Relaxed crystal structures

Rb3Ge4 (Immm), relaxed in r2SCAN:
{"group": "Immm", "cell": {"a": 4.073, "b": 5.701, "c": 20.134}, "sites": [["Rb", "2a", 0, 0, 0], ["Rb", "4j", 0.5, 0, 0.1846], ["Ge", "4i", 0, 0, 0.4395], ["Ge", "4j", 0.5, 0, 0.3713]]}

Rb3Ge4 (P-4), relaxed in r2SCAN:
{"group": "P-4", "cell": {"a": 12.932, "c": 13.097}, "sites": [["Rb", "4h", 0.0363, 0.2093, 0.1054], ["Rb", "4h", 0.0582, 0.8357, 0.4093], ["Rb", "4h", 0.1502, 0.5392, 0.5515], ["Rb", "4h", 0.1536, 0.4534, 0.9224], ["Rb", "4h", 0.2933, 0.6469, 0.2862], ["Rb", "4h", 0.3234, 0.3462, 0.2042], ["Ge", "4h", 0.0016, 0.4046, 0.3253], ["Ge", "4h", 0.0663, 0.3142, 0.6783], ["Ge", "4h", 0.0749, 0.6975, 0.8348], ["Ge", "4h", 0.0793, 0.1901, 0.8235], ["Ge", "4h", 0.0794, 0.8118, 0.683], ["Ge", "4h", 0.0927, 0.4809, 0.1763], ["Ge", "4h", 0.4167, 0.433, 0.4415], ["Ge", "4h", 0.4224, 0.5726, 0.0589]]}
